Relaxed structures from a DFT study of the Al vacancy at the threading edge (a-type) dislocation in AlN (P63mc)

They can include metastable forms and reference structures, such as a clean host or a free molecule. Learned potentials proposed many of the starting structures, and made any amorphous part.

The defect in the dipole's cell (Al339N340, charge +3), relaxed in r2SCAN:
679
Lattice="26.4386 0 -0.0002 1.6211 26.9622 -0.0001 0 0 9.9566" pbc="T T T"
Al 23.737 13.487 0.001
Al 26.665 13.654 0.008
Al 3.14 13.914 0.001
Al 25.094 16.252 0.027
Al 1.53 16.566 0.035
Al 4.479 16.81 0.004
Al 25.912 19.219 0.034
Al 2.681 19.425 0.004
Al 27.146 21.941 0.003
N 11.899 8.887 1.842
N 9.046 9.109 1.834
N 22.328 16.253 1.811
N 21.16 19.272 1.753
N 18.22 19.467 1.847
N 18.848 0.239 1.895
N 22.109 0.159 1.896
N 25.368 0.182 1.899
N 2.235 0.307 1.898
N 15.544 0.413 1.893
N 5.569 0.476 1.897
N 12.22 0.61 1.897
N 8.91 0.683 1.903
N 20.515 2.845 1.889
N 23.733 2.813 1.89
N 0.528 2.864 1.894
N 3.806 2.994 1.897
N 17.277 2.955 1.89
N 13.986 3.136 1.895
N 7.147 3.197 1.889
N 10.616 3.365 1.907
N 22.151 5.489 1.883
N 25.305 5.492 1.885
N 2.025 5.582 1.889
N 18.995 5.567 1.883
N 15.82 5.718 1.888
N 5.184 5.755 1.876
N 12.599 5.95 1.897
N 9.423 6.433 1.884
N 20.684 8.224 1.873
N 23.732 8.17 1.877
N 26.783 8.224 1.881
N 3.363 8.379 1.884
N 17.673 8.373 1.872
N 6.331 8.559 1.885
N 14.722 8.579 1.869
N 22.244 10.888 1.867
N 25.229 10.883 1.876
N 1.751 11.037 1.882
N 19.287 11.044 1.864
N 4.681 11.254 1.886
N 16.366 11.262 1.866
N 13.472 11.502 1.86
N 7.527 11.595 1.866
N 10.545 11.687 1.854
N 23.741 13.539 1.872
N 20.817 13.689 1.852
N 26.658 13.678 1.884
N 3.124 13.938 1.892
N 17.92 13.95 1.862
N 6.026 14.198 1.878
N 14.998 14.159 1.862
N 9.023 14.327 1.868
N 12.043 14.316 1.862
N 25.136 16.302 1.889
N 1.545 16.596 1.913
N 19.495 16.627 1.858
N 4.479 16.83 1.889
N 16.551 16.825 1.861
N 7.486 16.972 1.878
N 10.532 17.016 1.871
N 13.568 16.965 1.866
N 26.091 19.195 1.904
N 2.752 19.437 1.881
N 5.847 19.586 1.885
N 15.182 19.6 1.867
N 8.968 19.669 1.88
N 12.088 19.673 1.874
N 23.719 21.688 1.914
N 27.14 21.899 1.939
N 20.288 21.954 1.908
N 4.043 22.113 1.906
N 16.973 22.168 1.885
N 7.309 22.263 1.894
N 10.532 22.325 1.887
N 13.742 22.293 1.884
N 22.074 24.479 1.903
N 25.367 24.451 1.909
N 2.259 24.594 1.907
N 18.745 24.667 1.895
N 5.593 24.775 1.899
N 8.902 24.935 1.896
N 15.436 24.861 1.891
N 12.162 24.969 1.893
Al 22.222 17.96 2.309
Al 7.936 7.777 2.449
Al 10.402 8.053 2.442
Al 19.595 18.431 2.432
Al 18.544 21.242 2.449
Al 23.711 23.582 2.449
Al 18.876 2.049 2.469
Al 22.116 1.97 2.471
Al 25.353 1.989 2.474
Al 2.184 2.101 2.475
Al 15.598 2.215 2.47
Al 5.492 2.251 2.472
Al 12.27 2.422 2.47
Al 8.921 2.508 2.471
Al 20.554 4.643 2.47
Al 23.727 4.611 2.473
Al 0.462 4.659 2.476
Al 3.631 4.78 2.478
Al 17.372 4.754 2.469
Al 6.674 4.858 2.503
Al 14.152 4.932 2.468
Al 10.829 5.191 2.462
Al 22.19 7.279 2.473
Al 25.27 7.283 2.477
Al 1.898 7.375 2.482
Al 19.13 7.361 2.471
Al 4.919 7.54 2.485
Al 16.115 7.511 2.471
Al 13.171 7.716 2.468
Al 23.734 9.947 2.476
Al 20.721 10.007 2.469
Al 26.751 10.007 2.482
Al 3.284 10.173 2.483
Al 17.756 10.168 2.466
Al 6.229 10.392 2.473
Al 14.834 10.38 2.464
Al 11.952 10.651 2.466
Al 9.063 10.802 2.472
Al 22.237 12.648 2.472
Al 25.238 12.642 2.489
Al 1.751 12.818 2.488
Al 19.29 12.825 2.461
Al 4.666 13.063 2.481
Al 16.386 13.061 2.46
Al 13.474 13.284 2.464
Al 7.558 13.355 2.478
Al 10.535 13.437 2.471
Al 23.745 15.267 2.489
Al 20.799 15.437 2.459
Al 26.663 15.431 2.507
Al 3.104 15.734 2.497
Al 17.939 15.745 2.455
Al 15.011 15.947 2.461
Al 6.029 15.978 2.482
Al 9.023 16.1 2.473
Al 12.038 16.089 2.467
Al 1.36 18.392 2.466
Al 4.363 18.616 2.477
Al 16.649 18.617 2.452
Al 13.612 18.75 2.461
Al 7.437 18.754 2.472
Al 10.53 18.799 2.467
Al 21.902 20.943 2.464
Al 25.53 20.937 2.5
Al 2.462 21.204 2.481
Al 5.725 21.368 2.475
Al 15.315 21.386 2.459
Al 8.939 21.455 2.47
Al 12.127 21.461 2.465
Al 27.067 23.716 2.476
Al 20.362 23.763 2.464
Al 3.973 23.904 2.477
Al 17.042 23.962 2.464
Al 7.282 24.055 2.472
Al 10.539 24.119 2.47
Al 13.775 24.089 2.466
Al 22.086 26.311 2.469
Al 25.358 26.282 2.473
Al 2.225 26.4 2.475
Al 18.781 26.475 2.468
Al 5.554 26.565 2.474
Al 8.899 26.736 2.47
Al 15.467 26.664 2.467
Al 12.177 26.777 2.468
Al 25.063 17.93 2.719
N 23.495 18.916 3.086
N 22.492 18.097 4.202
N 6.75 4.955 4.322
N 10.426 8.034 4.311
N 11.949 10.633 4.341
N 9.067 10.768 4.33
N 19.294 12.826 4.348
N 10.532 13.418 4.347
N 20.854 15.482 4.337
N 17.954 15.728 4.345
N 19.683 18.407 4.338
N 22.118 1.987 4.38
N 25.358 2.011 4.381
N 2.192 2.133 4.383
N 18.874 2.07 4.378
N 15.596 2.24 4.38
N 5.521 2.326 4.383
N 12.263 2.453 4.389
N 8.909 2.554 4.397
N 23.729 4.623 4.373
N 0.465 4.674 4.375
N 20.557 4.655 4.372
N 3.643 4.803 4.376
N 17.378 4.765 4.372
N 14.164 4.944 4.376
N 10.847 5.203 4.387
N 22.193 7.283 4.364
N 25.273 7.286 4.368
N 1.902 7.37 4.371
N 19.134 7.358 4.361
N 4.917 7.523 4.366
N 16.125 7.498 4.359
N 7.91 7.619 4.36
N 13.183 7.69 4.354
N 23.736 9.948 4.362
N 20.719 10.005 4.356
N 26.761 9.998 4.369
N 3.301 10.15 4.37
N 17.753 10.156 4.355
N 6.247 10.348 4.373
N 14.826 10.357 4.355
N 25.25 12.637 4.369
N 22.24 12.656 4.352
N 1.781 12.784 4.373
N 4.69 13.031 4.375
N 16.379 13.041 4.352
N 7.576 13.331 4.357
N 13.465 13.266 4.35
N 23.781 15.28 4.355
N 26.72 15.377 4.381
N 3.135 15.705 4.385
N 15.014 15.932 4.353
N 6.048 15.96 4.37
N 9.03 16.09 4.361
N 12.037 16.078 4.355
N 1.513 18.361 4.356
N 4.412 18.61 4.379
N 16.68 18.605 4.357
N 13.623 18.746 4.362
N 7.451 18.755 4.373
N 10.537 18.8 4.367
N 21.886 20.999 4.417
N 2.449 21.207 4.413
N 18.561 21.237 4.376
N 5.72 21.387 4.39
N 15.326 21.393 4.373
N 8.938 21.471 4.379
N 12.13 21.472 4.373
N 23.712 23.626 4.378
N 27.058 23.727 4.396
N 20.359 23.798 4.383
N 3.972 23.935 4.391
N 17.044 23.982 4.38
N 7.283 24.086 4.386
N 10.539 24.143 4.38
N 13.775 24.109 4.379
N 22.083 26.337 4.384
N 25.364 26.304 4.388
N 2.229 26.427 4.388
N 18.777 26.504 4.381
N 5.564 26.611 4.386
N 15.462 26.692 4.383
N 8.9 26.776 4.388
N 12.172 26.806 4.385
N 25.314 17.875 4.537
N 25.451 20.805 4.477
Al 15.84 5.72 4.95
Al 12.647 5.947 4.946
Al 17.9 13.919 4.949
Al 22.388 16.285 4.935
Al 19.479 16.595 4.938
Al 24.007 19.105 4.865
Al 21.214 19.291 4.942
Al 22.107 0.194 4.962
Al 25.372 0.22 4.963
Al 2.238 0.344 4.963
Al 18.838 0.277 4.958
Al 15.538 0.446 4.957
Al 5.579 0.517 4.96
Al 12.221 0.634 4.957
Al 8.918 0.7 4.958
Al 23.732 2.835 4.959
Al 0.524 2.888 4.96
Al 20.514 2.866 4.957
Al 3.796 3.021 4.958
Al 17.278 2.977 4.955
Al 7.172 3.237 4.964
Al 13.995 3.156 4.954
Al 10.636 3.384 4.957
Al 22.151 5.497 4.957
Al 25.301 5.501 4.96
Al 2.012 5.59 4.96
Al 19.002 5.573 4.953
Al 5.167 5.765 4.958
Al 9.539 6.502 4.953
Al 20.682 8.217 4.956
Al 23.73 8.165 4.962
Al 26.783 8.216 4.966
Al 3.361 8.369 4.97
Al 17.674 8.36 4.954
Al 6.334 8.54 4.968
Al 14.729 8.559 4.956
Al 11.907 8.88 4.955
Al 9.067 9.072 4.969
Al 22.238 10.874 4.961
Al 25.236 10.863 4.972
Al 1.772 11.005 4.974
Al 19.278 11.027 4.954
Al 4.7 11.226 4.969
Al 16.353 11.236 4.952
Al 13.463 11.485 4.954
Al 7.553 11.57 4.967
Al 10.544 11.667 4.958
Al 23.747 13.515 4.97
Al 26.703 13.618 4.988
Al 20.813 13.68 4.954
Al 3.158 13.899 4.976
Al 14.983 14.136 4.953
Al 6.057 14.173 4.97
Al 9.034 14.315 4.962
Al 12.035 14.301 4.957
Al 1.601 16.555 4.979
Al 4.519 16.811 4.977
Al 16.543 16.803 4.95
Al 7.506 16.964 4.968
Al 10.537 17.012 4.96
Al 13.563 16.954 4.956
Al 2.861 19.434 4.992
Al 18.244 19.454 4.953
Al 5.887 19.594 4.976
Al 15.188 19.598 4.956
Al 8.982 19.677 4.965
Al 12.093 19.678 4.959
Al 23.649 21.875 5.023
Al 20.24 22.023 4.966
Al 27.191 21.965 5.007
Al 4.064 22.154 4.98
Al 16.964 22.19 4.957
Al 7.32 22.288 4.967
Al 10.536 22.342 4.961
Al 13.74 22.309 4.957
Al 22.053 24.542 4.962
Al 25.371 24.507 4.97
Al 2.272 24.64 4.971
Al 18.729 24.712 4.959
Al 5.604 24.815 4.967
Al 15.429 24.888 4.958
Al 8.909 24.96 4.962
Al 12.163 24.99 4.958
Al 25.232 16.17 5.065
Al 26.469 19.153 5.065
N 23.801 19.102 6.686
N 17.673 8.375 6.85
N 14.721 8.579 6.845
N 11.895 8.887 6.819
N 9.046 9.108 6.81
N 22.244 10.892 6.843
N 19.29 11.051 6.843
N 16.366 11.262 6.844
N 13.472 11.502 6.838
N 7.527 11.595 6.843
N 10.545 11.686 6.83
N 23.74 13.546 6.837
N 20.827 13.708 6.834
N 17.92 13.949 6.84
N 14.999 14.158 6.841
N 9.024 14.326 6.847
N 12.044 14.316 6.84
N 22.351 16.341 6.806
N 19.488 16.619 6.823
N 16.555 16.822 6.839
N 10.534 17.017 6.85
N 13.57 16.965 6.844
N 21.248 19.263 6.829
N 18.266 19.454 6.847
N 18.843 0.246 6.872
N 22.108 0.166 6.874
N 25.372 0.19 6.876
N 2.236 0.309 6.875
N 15.542 0.415 6.871
N 5.57 0.478 6.87
N 12.22 0.61 6.875
N 8.91 0.686 6.88
N 20.515 2.847 6.867
N 23.734 2.815 6.868
N 0.529 2.866 6.871
N 3.806 2.995 6.874
N 17.276 2.958 6.868
N 13.987 3.137 6.873
N 7.15 3.211 6.87
N 10.619 3.368 6.886
N 22.152 5.49 6.861
N 25.306 5.493 6.864
N 2.027 5.582 6.867
N 18.996 5.569 6.862
N 5.195 5.748 6.862
N 15.822 5.719 6.867
N 12.607 5.949 6.878
N 9.453 6.444 6.874
N 20.684 8.226 6.85
N 23.732 8.171 6.855
N 26.784 8.224 6.86
N 3.367 8.376 6.863
N 6.334 8.56 6.855
N 25.23 10.884 6.854
N 1.755 11.032 6.863
N 4.682 11.253 6.861
N 26.669 13.668 6.871
N 3.128 13.932 6.869
N 6.029 14.198 6.856
N 25.169 16.247 6.914
N 1.56 16.591 6.879
N 4.488 16.83 6.867
N 7.49 16.972 6.857
N 26.297 19.238 6.932
N 2.777 19.427 6.891
N 5.857 19.586 6.873
N 15.198 19.597 6.852
N 8.973 19.67 6.862
N 12.093 19.673 6.856
N 23.691 21.831 6.908
N 27.15 21.924 6.894
N 20.27 21.974 6.87
N 4.045 22.114 6.883
N 16.977 22.163 6.864
N 7.31 22.264 6.873
N 10.534 22.325 6.866
N 13.744 22.291 6.863
N 22.064 24.504 6.88
N 25.37 24.475 6.887
N 2.261 24.6 6.882
N 18.741 24.673 6.872
N 5.593 24.776 6.876
N 8.902 24.936 6.874
N 15.436 24.86 6.87
N 12.162 24.97 6.871
Al 18.874 2.053 7.449
Al 15.598 2.216 7.449
Al 20.554 4.645 7.449
Al 17.372 4.755 7.449
Al 19.13 7.363 7.449
Al 16.116 7.512 7.45
Al 10.405 8.055 7.446
Al 20.722 10.009 7.447
Al 17.758 10.171 7.444
Al 14.834 10.381 7.444
Al 11.952 10.652 7.447
Al 22.24 12.653 7.448
Al 19.298 12.835 7.438
Al 16.387 13.061 7.439
Al 13.475 13.284 7.443
Al 20.824 15.475 7.417
Al 17.946 15.743 7.434
Al 15.015 15.947 7.439
Al 12.04 16.089 7.446
Al 22.482 18.056 7.44
Al 19.659 18.393 7.426
Al 16.674 18.611 7.436
Al 13.621 18.748 7.442
Al 10.535 18.798 7.448
Al 21.891 21.035 7.419
Al 25.509 20.961 7.444
Al 18.549 21.241 7.438
Al 15.319 21.385 7.44
Al 12.128 21.46 7.445
Al 17.043 23.961 7.445
Al 10.539 24.119 7.449
Al 13.776 24.088 7.445
Al 18.779 26.479 7.448
Al 15.468 26.664 7.447
Al 12.177 26.777 7.448
Al 22.116 1.974 7.451
Al 25.355 1.994 7.453
Al 2.184 2.102 7.456
Al 5.487 2.246 7.462
Al 12.271 2.422 7.45
Al 8.923 2.511 7.459
Al 23.727 4.612 7.451
Al 0.463 4.66 7.456
Al 3.631 4.779 7.465
Al 14.154 4.932 7.451
Al 10.835 5.192 7.455
Al 22.19 7.281 7.451
Al 25.271 7.283 7.455
Al 1.9 7.375 7.462
Al 4.924 7.538 7.474
Al 13.172 7.717 7.452
Al 7.928 7.807 7.488
Al 23.734 9.949 7.454
Al 26.751 10.006 7.461
Al 3.287 10.171 7.465
Al 6.228 10.396 7.457
Al 9.063 10.806 7.454
Al 25.235 12.645 7.465
Al 1.756 12.811 7.471
Al 4.668 13.061 7.459
Al 7.559 13.356 7.458
Al 10.536 13.437 7.451
Al 23.734 15.267 7.472
Al 26.686 15.419 7.505
Al 3.112 15.729 7.467
Al 6.033 15.976 7.46
Al 9.026 16.1 7.453
Al 25.061 17.981 7.46
Al 1.413 18.35 7.534
Al 4.379 18.609 7.472
Al 7.442 18.753 7.457
Al 2.458 21.207 7.466
Al 5.726 21.37 7.457
Al 8.94 21.456 7.45
Al 23.71 23.645 7.474
Al 27.068 23.729 7.464
Al 20.355 23.779 7.45
Al 3.972 23.904 7.459
Al 7.282 24.055 7.453
Al 22.08 26.325 7.451
Al 25.362 26.297 7.455
Al 2.227 26.403 7.456
Al 5.553 26.564 7.454
Al 8.9 26.737 7.451
Al 6.661 4.842 7.578
N 22.193 7.281 9.342
N 25.273 7.285 9.347
N 1.9 7.371 9.349
N 19.136 7.356 9.339
N 4.91 7.526 9.347
N 16.133 7.497 9.337
N 13.203 7.691 9.334
N 10.446 8.027 9.304
N 23.735 9.945 9.34
N 20.716 9.999 9.333
N 26.759 9.999 9.347
N 17.753 10.155 9.333
N 14.829 10.358 9.334
N 11.951 10.632 9.321
N 9.07 10.78 9.308
N 22.232 12.638 9.329
N 25.243 12.633 9.345
N 19.29 12.823 9.325
N 16.381 13.044 9.331
N 7.567 13.336 9.336
N 13.466 13.268 9.329
N 10.531 13.421 9.326
N 23.74 15.218 9.331
N 20.845 15.469 9.297
N 17.968 15.736 9.328
N 15.021 15.936 9.332
N 9.019 16.093 9.34
N 12.037 16.081 9.334
N 22.904 18.008 9.322
N 24.541 17.99 9.318
N 19.845 18.385 9.305
N 16.733 18.604 9.335
N 13.637 18.746 9.341
N 10.53 18.8 9.346
N 21.915 21.02 9.343
N 22.117 1.985 9.359
N 25.358 2.01 9.361
N 2.191 2.13 9.362
N 18.874 2.067 9.358
N 15.595 2.238 9.359
N 5.506 2.291 9.365
N 8.906 2.544 9.377
N 12.261 2.452 9.369
N 23.729 4.622 9.352
N 0.466 4.673 9.355
N 20.557 4.653 9.35
N 3.646 4.801 9.357
N 17.377 4.763 9.351
N 14.16 4.944 9.357
N 6.793 4.958 9.354
N 10.836 5.203 9.372
N 7.895 7.727 9.357
N 3.291 10.161 9.35
N 6.232 10.365 9.353
N 1.753 12.815 9.356
N 4.671 13.046 9.355
N 26.627 15.452 9.378
N 3.073 15.729 9.363
N 6.018 15.967 9.35
N 1.156 18.364 9.412
N 4.294 18.607 9.369
N 7.414 18.754 9.355
N 25.502 20.975 9.381
N 2.423 21.208 9.382
N 18.582 21.233 9.356
N 5.705 21.38 9.368
N 15.333 21.39 9.351
N 8.933 21.467 9.357
N 12.131 21.47 9.352
N 23.715 23.61 9.395
N 27.067 23.736 9.382
N 20.363 23.784 9.367
N 3.966 23.924 9.372
N 17.048 23.975 9.358
N 7.279 24.078 9.365
N 10.538 24.138 9.359
N 13.776 24.105 9.357
N 22.083 26.328 9.367
N 25.363 26.302 9.37
N 2.23 26.426 9.368
N 18.778 26.498 9.361
N 5.558 26.596 9.365
N 15.463 26.689 9.362
N 8.898 26.767 9.367
N 12.171 26.803 9.364
Al 22.106 0.189 9.94
Al 25.372 0.216 9.942
Al 2.238 0.34 9.941
Al 18.84 0.271 9.937
Al 15.539 0.443 9.936
Al 5.572 0.505 9.938
Al 12.219 0.633 9.935
Al 8.914 0.698 9.936
Al 23.732 2.833 9.938
Al 0.525 2.886 9.939
Al 20.514 2.864 9.936
Al 3.801 3.016 9.933
Al 17.278 2.975 9.933
Al 7.146 3.244 9.923
Al 13.993 3.156 9.932
Al 10.626 3.384 9.933
Al 22.152 5.495 9.935
Al 25.302 5.5 9.938
Al 2.019 5.588 9.937
Al 19.001 5.572 9.931
Al 15.838 5.721 9.927
Al 5.202 5.753 9.918
Al 12.636 5.955 9.919
Al 9.482 6.508 9.9
Al 20.682 8.213 9.935
Al 23.731 8.162 9.94
Al 26.783 8.217 9.944
Al 3.359 8.371 9.946
Al 17.678 8.358 9.932
Al 6.334 8.543 9.944
Al 14.736 8.557 9.934
Al 11.914 8.868 9.929
Al 9.069 9.069 9.925
Al 22.235 10.864 9.939
Al 25.235 10.861 9.949
Al 19.277 11.025 9.93
Al 4.692 11.236 9.949
Al 16.355 11.237 9.93
Al 13.465 11.484 9.932
Al 7.55 11.569 9.945
Al 10.545 11.668 9.937
Al 20.811 13.671 9.924
Al 17.903 13.922 9.926
Al 14.984 14.138 9.931
Al 9.03 14.315 9.94
Al 12.035 14.302 9.935
Al 22.373 16.239 9.913
Al 19.505 16.595 9.918
Al 16.554 16.805 9.929
Al 7.488 16.963 9.948
Al 10.532 17.011 9.939
Al 13.566 16.954 9.934
Al 21.459 19.277 9.878
Al 18.33 19.443 9.916
Al 15.214 19.595 9.93
Al 8.965 19.673 9.942
Al 12.095 19.675 9.936
Al 23.717 21.763 9.933
Al 20.277 21.992 9.947
Al 16.976 22.18 9.935
Al 7.311 22.279 9.945
Al 10.534 22.337 9.939
Al 13.744 22.304 9.935
Al 22.063 24.521 9.944
Al 25.372 24.496 9.949
Al 2.268 24.634 9.95
Al 18.735 24.702 9.939
Al 5.598 24.804 9.945
Al 15.432 24.884 9.936
Al 8.907 24.954 9.94
Al 12.163 24.986 9.936
Al 1.761 11.021 9.951
Al 6.047 14.177 9.95
Al 5.827 19.585 9.951
Al 4.043 22.135 9.955
